Relaxed structures from a DFT study of interstitial H in amorphous In2O3

They can include metastable forms and reference structures, such as a clean host or a free molecule. Learned potentials proposed many of the starting structures, and made any amorphous part.

A periodic cell (HIn72O108, charge +1), relaxed in HSE06:
181
Lattice="13.4489 0 0 0 13.4489 0 0 0 13.4489" pbc="T T T"
In 4.924 10.309 0.231
O 9.036 3.962 0.255
In 2.357 7.71 0.314
O 6.718 1.762 0.401
In 13.265 10.48 0.4
In 2.164 12.852 0.393
O 9.654 0.662 0.526
O 3.928 6.41 0.562
In 10.646 8.359 0.9
O 12.143 1.674 1.043
In 8.528 11.72 0.979
O 7.034 7.529 1.097
O 3.33 11.314 1.071
In 7.907 5.539 1.207
O 3.588 0.676 1.265
In 10.252 2.636 1.275
O 1.311 9.195 1.332
O 6.834 10.546 1.32
In 11.516 13.129 1.325
O 0.992 6.403 1.413
O 0.398 12.349 1.436
In 2.268 2.244 1.644
O 3.533 3.892 1.741
In 12.681 5.075 1.68
O 4.259 8.892 1.666
O 12.18 9.519 1.965
O 11.601 6.805 2.054
O 10.212 11.689 2.103
O 0.718 3.644 2.161
In 5.028 7.049 2.195
In 7.276 1.542 2.394
O 6.153 5.157 2.553
In 7.474 9.04 2.626
H 6.566 12.481 2.57
O 7.447 12.886 2.611
O 9.524 8.699 2.739
In 2.79 10.035 2.702
O 11.354 3.729 2.82
In 13.418 7.934 2.803
O 8.903 2.582 2.899
In 2 5.203 2.925
In 12.84 2.285 3.224
O 8.856 5.64 3.172
O 1.373 1.263 3.338
O 11.998 0.312 3.44
In 4.782 3.833 3.451
In 10.986 10.244 3.486
In 0.534 12.777 3.546
O 5.683 2.013 3.603
O 3.521 6.434 3.614
O 0.219 5.94 3.856
In 10.388 6.957 3.854
O 6.377 7.671 3.859
O 2.125 11.581 4.048
O 1.385 8.803 4.078
In 9.831 3.797 4.382
In 7.073 5.783 4.377
O 12.726 11.28 4.429
O 2.92 3.719 4.454
O 11.835 8.415 4.459
O 3.917 9.655 4.516
O 7.334 10.117 4.479
O 5.541 12.551 4.804
O 9.817 11.265 4.914
In 7.67 12.188 4.919
O 13.399 3.06 5.156
In 2.876 7.724 5.181
In 1.862 2.011 5.29
O 5.513 4.602 5.347
O 10.959 5.422 5.349
In 11.465 12.732 5.309
O 7.756 0.743 5.448
In 5.685 9.1 5.431
In 5.611 1.051 5.458
In 3.708 11.831 5.457
In 0.839 10.216 5.56
O 10.475 2.244 5.661
O 8.229 4.651 5.719
In 13.222 5.231 5.728
O 9.507 7.732 5.735
O 0.087 0.275 5.804
O 3.408 0.648 6.033
In 8.793 9.681 6.103
In 3.545 4.733 6.299
O 4.675 7.426 6.293
O 1.96 6.042 6.354
In 11.524 8.266 6.546
In 12.192 2.28 6.833
O 2.02 8.792 6.842
O 2.055 11.445 6.832
O 12.738 9.892 6.898
O 4.786 10.65 6.91
O 7.881 11.417 6.934
In 9.121 1.266 6.993
In 9.414 5.894 7.019
O 2.405 3.047 7.106
O 7.104 8.727 7.096
O 10.58 13.063 7.084
O 5.555 2.173 7.224
In 6.637 4.04 7.152
O 12.902 6.83 7.191
O 12.895 4.137 7.584
In 1.026 13.113 7.568
O 10.187 10.028 7.836
O 4.783 4.972 7.996
In 5.723 7.17 8.029
In 3.689 1.608 8.126
O 7.464 5.894 8.083
In 1.343 7.285 8.125
In 3.266 9.882 8.144
O 8.083 2.863 8.165
In 6.474 10.52 8.208
O 0.088 1.529 8.319
O 10.499 7.344 8.278
O 10.807 1.82 8.485
O 10.263 4.685 8.492
In 9.342 11.972 8.499
O 8.184 0.214 8.591
In 1.038 3.424 8.786
In 12.004 5.711 8.823
In 12.27 10.318 8.819
O 2.487 0.084 9.016
O 5.213 9.005 9.035
O 13.177 12.179 9.067
In 6.839 1.577 9.344
O 0.836 5.59 9.322
In 9.34 8.709 9.377
O 2.804 8.103 9.486
O 0.122 8.809 9.626
In 12.002 0.612 9.713
O 2.921 2.981 9.696
In 9.685 3.066 9.676
O 8.197 10.47 9.729
O 5.832 11.793 9.689
O 4.944 1.044 9.782
O 2.73 10.974 9.911
In 4.448 4.483 10.031
In 7.487 5.639 10.196
O 5.524 6.47 10.171
In 4.11 12.634 10.307
O 6.368 3.744 10.356
O 11.023 9.541 10.39
O 10.5 12.573 10.357
O 8.27 7.527 10.748
In 1.13 12.43 10.692
O 11.807 6.097 10.93
In 4.738 8.229 10.881
O 8.189 1.76 11.043
In 1.825 9.293 10.959
O 0.078 0.71 11.14
O 8.978 4.486 11.072
O 0.66 3.474 11.198
In 12.458 8.017 11.219
O 11.034 1.985 11.295
In 1.236 5.471 11.348
In 6.956 11.285 11.314
In 2.351 2.052 11.534
O 3.264 5.144 11.598
O 2.783 13.353 11.821
In 9.608 0.481 11.877
In 10.5 10.844 11.934
O 1.01 7.415 12.016
O 0.893 10.847 12.042
O 6.204 9.418 12.09
O 3.459 8.957 12.304
O 8.584 12.089 12.346
In 7.447 3.215 12.356
In 10.42 5.23 12.372
O 5.387 12.292 12.448
In 12.832 2.294 12.538
O 4.188 2.578 12.467
In 7.881 8.204 12.71
O 11.959 9.042 12.858
O 6.479 4.881 13.108
O 11.774 11.92 13.088
In 5.003 0.785 13.222
O 11.945 4.217 13.34
In 4.406 4.54 13.316
O 9.262 9.679 13.274
O 1.316 1.673 13.35
O 9.444 6.771 13.411

A periodic cell (HIn72O108, charge +1), relaxed in r2SCAN:
181
Lattice="13.4489 0 0 0 13.4489 0 0 0 13.4489" pbc="T T T"
O 9.463 6.706 0.004
O 9.088 3.913 0.231
In 4.939 10.289 0.209
In 2.401 7.712 0.316
In 2.114 12.85 0.338
In 13.254 10.475 0.384
O 9.627 0.573 0.53
O 6.75 1.717 0.471
O 3.951 6.375 0.556
In 10.667 8.322 0.906
O 12.105 1.673 1.025
O 3.332 11.332 1.007
O 7.038 7.503 1.107
In 8.434 11.948 1.096
In 7.946 5.491 1.224
O 3.552 0.639 1.283
In 10.162 2.528 1.325
O 1.294 9.187 1.309
O 6.838 10.524 1.26
In 11.54 13.083 1.296
O 0.995 6.385 1.428
In 12.671 5.041 1.535
O 0.379 12.343 1.452
O 4.16 8.839 1.61
In 2.261 2.224 1.662
O 3.521 3.877 1.756
O 12.217 9.484 1.971
O 10.266 11.576 1.987
O 11.686 6.77 2.098
O 0.688 3.667 2.193
In 5.063 7.048 2.175
In 7.231 1.452 2.532
O 6.184 5.146 2.554
In 7.527 9.06 2.583
In 2.753 10.113 2.618
O 7.648 12.93 2.747
O 11.334 3.747 2.759
In 0.047 7.951 2.821
O 9.568 8.66 2.758
O 8.808 2.675 2.909
In 2.029 5.179 2.884
In 12.794 2.287 3.218
O 8.89 5.649 3.188
O 1.338 1.271 3.331
O 11.963 0.304 3.429
In 4.772 3.885 3.484
In 11.007 10.238 3.466
O 3.602 6.339 3.623
H 5.11 10.83 3.616
In 0.524 12.782 3.563
O 5.601 2.033 3.654
O 6.378 7.686 3.842
In 10.441 6.953 3.868
O 1.617 8.871 4.044
O 4.451 10.252 4.037
O 0.635 6.221 4.147
O 2.125 11.586 4.093
In 9.834 3.81 4.374
In 7.098 5.797 4.379
O 7.347 10.125 4.433
O 12.737 11.269 4.426
O 2.904 3.68 4.497
O 11.929 8.412 4.471
In 7.671 12.252 4.772
O 9.84 11.272 4.888
O 5.553 12.632 4.924
O 13.364 3.097 5.143
In 2.604 7.377 5.211
In 1.799 1.979 5.31
O 11.026 5.411 5.337
In 11.436 12.728 5.297
O 7.766 0.829 5.447
O 5.526 4.634 5.388
In 5.667 9.089 5.382
In 5.643 1.125 5.53
In 3.685 11.982 5.514
O 10.486 2.213 5.616
In 0.848 10.203 5.558
O 8.257 4.658 5.73
O 9.53 7.738 5.723
O 0.135 0.29 5.761
In 13.244 5.227 5.777
In 8.776 9.702 6.05
O 3.364 0.644 6.096
O 4.525 7.537 6.214
In 3.541 4.571 6.374
O 1.955 5.881 6.593
In 11.527 8.298 6.562
In 12.165 2.289 6.837
O 1.956 8.718 6.799
O 4.72 10.574 6.803
O 12.733 9.943 6.901
O 2.053 11.418 6.869
O 7.86 11.443 6.868
In 9.114 1.273 6.998
In 9.407 5.92 7.028
O 7.074 8.701 7.028
O 10.611 13.059 7.112
O 2.328 2.97 7.151
In 6.654 4.07 7.175
O 12.895 6.845 7.214
O 5.484 2.251 7.281
O 12.873 4.123 7.617
In 0.996 13.1 7.567
O 10.167 10.006 7.803
O 4.769 5.043 8.01
In 5.643 7.159 7.957
O 7.438 5.931 8.074
In 3.227 9.839 8.109
In 6.442 10.523 8.128
In 3.642 1.564 8.179
O 8.066 2.866 8.176
In 1.303 7.278 8.22
O 0.043 1.497 8.32
O 10.498 7.338 8.29
O 10.765 1.825 8.468
O 10.229 4.675 8.49
In 9.302 11.959 8.468
O 8.144 0.212 8.587
In 11.979 5.699 8.835
In 12.221 10.332 8.829
In 0.993 3.403 8.852
O 5.196 8.993 8.975
O 2.427 0.053 9.059
O 13.152 12.173 9.06
In 6.794 1.586 9.354
O 0.768 5.587 9.398
In 9.309 8.692 9.368
O 2.805 8.096 9.498
O 0.124 8.829 9.627
O 5.821 11.761 9.648
In 11.946 0.567 9.682
O 2.938 2.988 9.697
In 9.659 3.052 9.694
O 8.165 10.446 9.677
O 4.909 1.003 9.809
O 2.735 10.945 9.903
In 4.403 4.523 10.056
In 7.444 5.622 10.197
O 5.48 6.457 10.197
O 6.323 3.725 10.34
O 10.452 12.532 10.327
O 10.994 9.523 10.393
In 4.117 12.583 10.364
O 8.265 7.489 10.745
In 1.124 12.449 10.671
O 11.781 6.092 10.934
In 4.742 8.254 10.854
In 1.817 9.304 10.983
O 8.134 1.715 11.058
O 0.641 3.398 11.134
O 8.929 4.46 11.077
O 13.422 0.649 11.165
In 12.437 8.014 11.205
O 10.967 1.98 11.284
In 6.97 11.258 11.286
In 1.115 5.426 11.44
In 2.418 2.095 11.566
O 3.163 5.04 11.664
O 2.769 13.387 11.814
In 9.577 0.43 11.857
O 0.995 7.418 12.04
In 10.46 10.802 11.99
O 6.206 9.387 12.055
O 0.97 10.902 12.095
In 10.408 5.184 12.348
O 3.466 8.969 12.301
In 7.424 3.166 12.383
O 8.568 12.043 12.38
O 5.364 12.261 12.402
In 12.803 2.242 12.498
O 4.267 2.543 12.5
In 7.873 8.154 12.708
O 11.973 9.04 12.859
O 11.819 11.936 13.007
O 6.506 4.875 13.107
O 12.1 4.266 13.158
In 5.035 0.731 13.299
O 1.306 1.695 13.347
In 4.425 4.505 13.331
O 9.279 9.567 13.252

A periodic cell (HIn72O108, charge +1), relaxed in HSE06:
181
Lattice="13.4489 0 0 0 13.4489 0 0 0 13.4489" pbc="T T T"
O 9.466 6.694 0.006
O 9.069 3.897 0.225
In 2.194 12.569 0.248
In 2.387 7.679 0.32
In 5.015 10.203 0.262
In 13.256 10.452 0.411
O 9.65 0.567 0.509
O 6.738 1.675 0.514
O 3.918 6.331 0.566
In 10.7 8.298 0.896
O 12.111 1.672 0.983
O 3.392 0.603 1.143
O 7.044 7.486 1.097
O 3.503 11.291 1.115
In 8.468 11.948 1.117
In 7.942 5.48 1.219
In 10.171 2.525 1.308
O 1.334 9.191 1.31
O 6.912 10.485 1.265
In 11.57 13.093 1.261
O 0.439 12.328 1.435
In 12.67 5.024 1.536
O 0.987 6.386 1.469
In 2.17 2.2 1.616
O 4.184 8.783 1.631
O 3.5 3.812 1.777
O 12.238 9.455 1.987
O 10.305 11.594 1.985
O 11.688 6.749 2.109
In 5.056 6.997 2.177
O 0.657 3.678 2.264
In 7.256 1.437 2.553
O 6.167 5.122 2.56
In 7.545 9.02 2.6
O 9.585 8.652 2.736
In 2.785 10.057 2.652
O 11.325 3.722 2.751
In 0.05 7.923 2.845
O 7.664 12.916 2.758
O 8.831 2.652 2.904
In 2.022 5.157 2.907
In 12.775 2.279 3.248
O 8.875 5.649 3.183
O 1.32 1.272 3.324
O 11.986 0.291 3.42
In 4.758 3.847 3.488
In 11.02 10.23 3.455
In 0.552 12.766 3.545
O 3.584 6.326 3.622
H 5.102 10.829 3.644
O 5.619 2.017 3.652
O 6.385 7.669 3.836
In 10.434 6.955 3.863
O 1.614 8.85 4.062
O 4.468 10.227 4.057
O 2.138 11.557 4.097
O 0.639 6.205 4.173
In 9.825 3.824 4.361
In 7.079 5.78 4.368
O 7.362 10.108 4.438
O 12.754 11.263 4.427
O 2.91 3.661 4.521
O 11.924 8.402 4.47
In 7.647 12.232 4.777
O 9.862 11.239 4.885
O 5.536 12.618 4.925
O 13.339 3.079 5.168
In 2.625 7.37 5.219
In 1.779 1.963 5.308
O 11.018 5.422 5.32
In 11.449 12.709 5.281
O 5.521 4.627 5.378
In 5.688 9.087 5.388
O 7.747 0.797 5.455
In 5.633 1.111 5.521
In 3.674 11.979 5.53
O 10.451 2.261 5.636
In 0.852 10.2 5.567
O 0.182 0.255 5.739
O 8.249 4.691 5.731
O 9.545 7.757 5.727
In 13.229 5.231 5.778
O 3.366 0.642 6.084
In 8.787 9.711 6.067
O 4.546 7.545 6.2
In 3.539 4.547 6.381
O 1.988 5.891 6.598
In 11.536 8.293 6.552
O 1.979 8.726 6.801
O 4.711 10.58 6.824
In 12.116 2.334 6.856
O 12.748 9.914 6.925
O 2.04 11.42 6.876
O 7.852 11.434 6.874
In 9.097 1.268 6.985
In 9.395 5.944 7.028
O 7.076 8.715 7.027
O 2.309 2.957 7.144
O 10.586 13.071 7.066
O 5.457 2.279 7.231
In 6.647 4.077 7.164
O 12.901 6.858 7.216
O 12.871 4.147 7.614
In 0.968 13.099 7.57
O 10.172 10.044 7.838
In 5.642 7.161 7.942
O 4.768 5.056 8.002
O 7.425 5.935 8.078
In 3.216 9.871 8.124
In 6.436 10.521 8.139
In 3.635 1.559 8.151
O 8.049 2.869 8.169
In 1.33 7.295 8.202
O 13.44 1.493 8.296
O 10.485 7.366 8.28
O 10.731 1.826 8.467
O 10.242 4.697 8.464
In 9.29 11.974 8.463
O 8.138 0.221 8.583
In 0.978 3.391 8.826
In 11.982 5.724 8.829
In 12.222 10.339 8.84
O 2.393 0.078 9.043
O 5.207 8.969 8.968
O 13.139 12.184 9.082
In 6.801 1.601 9.358
O 0.767 5.652 9.366
In 9.326 8.715 9.396
O 2.791 8.16 9.5
In 11.915 0.59 9.688
O 4.921 0.973 9.724
O 2.956 2.999 9.665
In 9.651 3.09 9.667
O 0.146 8.925 9.715
O 8.158 10.459 9.688
O 5.771 11.701 9.681
O 2.72 10.99 9.918
In 4.419 4.526 10.043
In 7.429 5.637 10.195
O 5.459 6.457 10.221
O 6.326 3.744 10.326
O 10.423 12.562 10.34
O 11.004 9.536 10.418
In 4.108 12.616 10.388
O 8.252 7.5 10.745
In 1.113 12.53 10.672
In 4.751 8.273 10.844
O 11.739 6.128 10.908
O 0.549 3.451 10.957
In 1.844 9.364 11.015
O 8.072 1.704 11.091
O 8.916 4.471 11.059
O 13.327 0.638 11.21
In 12.465 8.004 11.211
O 10.915 2.018 11.26
In 6.952 11.268 11.299
In 1.136 5.415 11.381
In 2.494 2.223 11.567
O 3.139 4.895 11.669
O 2.729 0.018 11.807
In 9.544 0.453 11.849
O 1.031 7.382 12.031
In 10.444 10.832 11.977
O 6.219 9.385 12.072
O 1.132 11.037 12.227
In 10.385 5.19 12.33
O 3.476 8.943 12.306
In 12.785 2.322 12.435
In 7.384 3.146 12.409
O 8.556 12.039 12.396
O 5.336 12.289 12.392
O 4.381 2.531 12.479
In 7.902 8.154 12.716
O 12.054 8.984 12.888
O 11.838 11.872 13.024
O 6.485 4.836 13.146
O 1.297 2.213 13.227
O 12.066 4.299 13.155
O 9.341 9.532 13.212
In 5.02 0.72 13.338
In 4.41 4.464 13.366

A periodic cell (HIn72O108, charge +1), relaxed in r2SCAN:
181
Lattice="13.4489 0 0 0 13.4489 0 0 0 13.4489" pbc="T T T"
O 9.07 3.919 0.226
In 2.384 7.713 0.317
In 4.939 10.344 0.255
O 6.738 1.755 0.383
In 13.277 10.48 0.383
In 2.146 12.889 0.422
O 9.646 0.626 0.543
O 3.996 6.442 0.517
In 10.628 8.348 0.876
O 12.126 1.677 1.055
O 7.036 7.502 1.102
O 3.293 11.319 1.068
In 8.452 11.949 1.056
In 7.927 5.497 1.202
O 6.88 10.53 1.233
O 3.611 0.681 1.306
In 10.204 2.587 1.329
O 1.311 9.193 1.328
In 11.549 13.099 1.31
O 1.023 6.391 1.387
O 0.367 12.349 1.448
In 2.298 2.255 1.672
O 3.538 3.931 1.736
In 12.688 5.072 1.686
O 4.264 8.905 1.68
O 12.187 9.505 1.935
O 11.6 6.805 2.029
O 10.257 11.607 1.994
O 0.726 3.632 2.164
In 5.061 7.059 2.186
In 7.223 1.508 2.436
O 6.176 5.157 2.549
In 7.483 9.066 2.581
O 7.605 12.98 2.634
O 9.529 8.693 2.737
In 2.785 10.044 2.707
O 11.343 3.73 2.816
In 13.424 7.936 2.774
O 8.81 2.679 2.898
In 2.008 5.208 2.923
In 12.832 2.278 3.217
O 8.871 5.642 3.176
O 11.973 0.306 3.435
O 1.375 1.251 3.355
In 4.787 3.866 3.455
In 10.983 10.246 3.451
O 5.607 2.015 3.623
O 3.554 6.423 3.616
In 0.513 12.777 3.556
O 0.202 5.937 3.826
In 10.394 6.965 3.843
O 6.391 7.693 3.865
O 1.39 8.791 4.067
O 2.093 11.57 4.074
In 9.82 3.81 4.379
In 7.088 5.8 4.384
O 11.853 8.424 4.448
O 12.706 11.269 4.417
O 2.912 3.731 4.452
O 3.909 9.661 4.534
O 7.327 10.137 4.456
In 7.584 12.251 4.593
O 5.47 12.569 4.828
O 9.783 11.293 4.869
O 13.405 3.07 5.144
In 2.884 7.723 5.176
In 1.866 2.035 5.296
In 11.435 12.727 5.306
O 7.712 0.751 5.438
O 5.519 4.612 5.367
O 10.964 5.428 5.356
In 5.696 9.116 5.435
In 5.575 1.059 5.482
In 3.682 11.813 5.486
O 10.5 2.209 5.61
In 0.817 10.203 5.551
O 8.232 4.636 5.73
In 13.217 5.233 5.718
O 9.488 7.749 5.714
O 0 0.287 5.837
In 8.795 9.756 6.039
O 3.335 0.635 6.101
In 3.547 4.739 6.308
O 1.947 6.041 6.34
O 4.691 7.431 6.3
In 11.507 8.275 6.532
In 12.215 2.243 6.81
O 1.996 8.785 6.836
In 9.124 1.266 6.932
O 12.684 9.94 6.882
O 4.775 10.628 6.943
O 2.029 11.426 6.859
O 7.662 11.599 6.855
In 9.408 5.915 7.006
O 2.401 3.068 7.12
O 7.167 8.814 7.096
O 10.536 13.032 7.091
In 6.643 4.029 7.162
O 12.897 6.838 7.175
O 5.541 2.166 7.27
H 7.62 12.515 7.287
O 12.877 4.126 7.578
In 1.04 13.125 7.563
O 10.089 10.059 7.777
O 4.777 4.981 8.018
O 8.101 2.812 8.143
O 7.458 5.899 8.079
In 5.686 7.124 8.061
In 1.335 7.27 8.129
In 3.663 1.595 8.163
In 3.252 9.855 8.157
O 0.112 1.538 8.336
O 10.509 7.357 8.273
In 6.456 10.482 8.261
O 8.054 0.08 8.417
O 10.8 1.782 8.465
O 10.236 4.689 8.486
In 9.459 11.982 8.616
In 1.031 3.448 8.802
In 11.996 5.704 8.811
In 12.314 10.323 8.83
O 2.475 0.058 9.067
O 5.233 8.954 9.065
O 13.182 12.199 9.073
In 6.824 1.543 9.315
O 0.818 5.591 9.339
In 9.311 8.711 9.339
O 2.821 8.068 9.485
O 0.138 8.782 9.591
In 12.057 0.648 9.732
O 2.917 2.969 9.708
In 9.697 3.048 9.663
O 8.215 10.503 9.724
O 5.874 11.802 9.715
O 4.934 1.028 9.822
O 2.754 10.946 9.93
In 4.438 4.455 10.065
In 7.495 5.613 10.205
O 5.522 6.42 10.218
O 6.378 3.693 10.321
O 11.016 9.567 10.34
In 4.135 12.6 10.356
O 10.54 12.606 10.36
O 8.266 7.515 10.713
In 1.156 12.42 10.695
O 11.817 6.078 10.925
In 4.737 8.185 10.928
O 8.221 1.702 10.979
In 1.827 9.264 10.965
O 8.981 4.448 11.07
O 0.15 0.741 11.156
O 0.65 3.462 11.195
In 12.439 8.018 11.192
O 11.062 1.992 11.298
In 1.18 5.467 11.394
In 6.987 11.262 11.362
In 2.325 2.017 11.533
O 3.231 5.164 11.61
In 9.65 0.468 11.895
O 2.808 13.339 11.857
O 0.985 7.436 12.023
O 0.877 10.823 12.015
In 10.506 10.797 11.992
O 6.194 9.391 12.077
In 7.459 3.17 12.329
O 3.454 8.972 12.323
In 10.439 5.191 12.374
O 8.622 12.079 12.364
O 4.178 2.581 12.459
O 5.389 12.273 12.455
In 12.841 2.308 12.572
In 7.858 8.157 12.696
O 11.946 9.071 12.825
O 11.828 11.974 13.005
O 6.508 4.875 13.065
In 5.005 0.781 13.236
O 9.263 9.59 13.207
O 12.035 4.251 13.305
In 4.419 4.544 13.304
O 1.32 1.642 13.393
O 9.431 6.72 13.407

A periodic cell (HIn72O108, charge +1), relaxed in HSE06:
181
Lattice="13.4489 0 0 0 13.4489 0 0 0 13.4489" pbc="T T T"
O 9.079 3.914 0.23
In 2.333 7.657 0.26
O 6.766 1.783 0.428
In 5.049 10.418 0.35
In 13.307 10.439 0.378
In 2.196 12.856 0.386
O 9.671 0.617 0.528
O 3.96 6.439 0.56
In 10.661 8.319 0.872
O 12.129 1.671 1.03
O 7.065 7.501 1.104
O 3.319 11.297 1.061
In 8.497 12.003 1.084
In 7.939 5.504 1.202
O 3.595 0.678 1.288
In 10.215 2.578 1.324
O 1.359 9.154 1.32
O 6.986 10.548 1.277
In 11.584 13.094 1.281
O 1.001 6.371 1.399
O 0.413 12.338 1.401
In 2.282 2.241 1.664
O 3.535 3.906 1.744
In 12.689 5.05 1.674
O 4.42 8.981 1.753
O 12.219 9.484 1.937
O 11.613 6.783 2.044
O 10.296 11.628 2.001
O 0.73 3.623 2.182
In 5.064 7.078 2.189
In 7.245 1.533 2.474
O 6.169 5.177 2.554
In 7.507 9.055 2.601
O 9.552 8.685 2.721
In 2.818 10.018 2.696
O 7.621 13.009 2.657
O 11.361 3.709 2.812
In 13.434 7.912 2.789
O 8.847 2.676 2.906
In 2.01 5.211 2.925
In 12.839 2.263 3.226
O 8.871 5.646 3.173
O 12.016 0.289 3.417
O 1.375 1.239 3.369
In 11.002 10.235 3.436
In 4.789 3.887 3.458
In 0.529 12.748 3.494
O 5.625 2.05 3.632
O 3.538 6.453 3.601
In 10.393 6.971 3.838
O 0.226 5.927 3.854
O 6.409 7.699 3.876
O 2.107 11.565 4.03
O 1.396 8.795 4.057
In 9.834 3.822 4.382
In 7.091 5.809 4.373
O 11.86 8.411 4.442
O 12.728 11.273 4.407
O 2.929 3.759 4.458
O 7.329 10.146 4.467
O 3.909 9.669 4.559
In 7.532 12.249 4.596
O 5.432 12.583 4.83
O 9.817 11.249 4.869
O 13.414 3.049 5.146
In 2.882 7.734 5.177
In 1.89 2.074 5.277
O 10.956 5.444 5.342
In 11.441 12.697 5.311
O 7.681 0.734 5.446
O 5.513 4.653 5.364
In 5.699 9.123 5.441
In 5.553 1.07 5.47
In 0.797 10.195 5.538
In 3.657 11.804 5.476
O 10.478 2.249 5.639
O 8.228 4.671 5.728
In 13.196 5.209 5.717
O 9.496 7.773 5.716
O 13.311 0.299 5.93
O 3.325 0.676 6.07
In 8.797 9.778 6.061
In 3.551 4.754 6.318
O 1.967 6.056 6.345
O 4.68 7.468 6.317
In 11.51 8.251 6.516
In 12.213 2.205 6.81
O 1.96 8.795 6.814
O 1.983 11.456 6.808
In 9.102 1.264 6.921
O 12.661 9.917 6.88
O 7.618 11.607 6.86
In 9.391 5.944 7.005
O 4.74 10.654 6.976
O 2.389 3.093 7.116
In 6.639 4.05 7.146
O 7.153 8.853 7.091
O 10.457 13.026 7.05
O 5.514 2.218 7.216
O 12.885 6.815 7.174
H 7.6 12.518 7.276
O 12.863 4.107 7.566
In 0.986 13.117 7.579
O 10.066 10.097 7.815
O 4.774 5.001 8.024
In 3.654 1.623 8.121
O 8.081 2.818 8.137
O 7.439 5.914 8.08
In 5.663 7.128 8.07
In 1.325 7.257 8.102
In 3.223 9.839 8.135
O 10.49 7.382 8.264
In 6.429 10.494 8.281
O 8.028 0.093 8.428
O 0.093 1.543 8.379
O 10.779 1.773 8.467
O 10.217 4.709 8.472
In 9.435 12.008 8.629
In 1.023 3.43 8.797
In 11.983 5.693 8.794
In 12.296 10.302 8.825
O 2.461 0.082 9.011
O 5.233 8.94 9.076
O 13.156 12.178 9.084
In 6.827 1.57 9.322
O 0.816 5.568 9.316
O 2.791 8.077 9.417
In 9.308 8.74 9.358
In 9.689 3.064 9.639
O 0.113 8.775 9.601
In 12.029 0.658 9.746
O 4.939 1.004 9.726
O 2.931 2.973 9.703
O 8.181 10.526 9.732
O 5.79 11.727 9.797
O 2.688 10.951 9.878
In 4.448 4.467 10.063
In 7.493 5.628 10.197
O 5.52 6.432 10.239
In 4.054 12.622 10.236
O 6.376 3.712 10.331
O 11.011 9.576 10.358
O 10.515 12.629 10.364
O 8.247 7.533 10.714
In 1.1 12.398 10.721
O 11.777 6.079 10.89
In 1.833 9.24 10.928
O 8.19 1.71 11.001
In 4.8 8.223 10.955
O 8.973 4.452 11.058
O 0.076 0.683 11.191
O 0.67 3.433 11.175
In 12.435 7.992 11.185
O 11.038 2.007 11.294
In 1.208 5.428 11.35
In 6.981 11.286 11.398
In 2.386 2.038 11.546
O 3.238 5.101 11.632
O 2.798 13.323 11.806
In 9.629 0.48 11.885
O 0.978 7.37 11.986
O 0.903 10.785 12.017
In 10.512 10.796 12.006
O 6.212 9.412 12.134
In 7.462 3.183 12.345
O 3.421 8.887 12.283
In 10.439 5.174 12.362
O 8.646 12.069 12.383
O 4.228 2.56 12.478
In 12.85 2.299 12.551
O 5.491 12.295 12.6
In 7.887 8.161 12.708
O 11.993 9.015 12.836
O 11.857 11.916 13.021
O 6.502 4.859 13.101
O 9.318 9.548 13.187
In 5.056 0.789 13.293
O 12.043 4.25 13.287
In 4.425 4.544 13.332
O 1.343 1.669 13.36
O 9.45 6.699 13.402
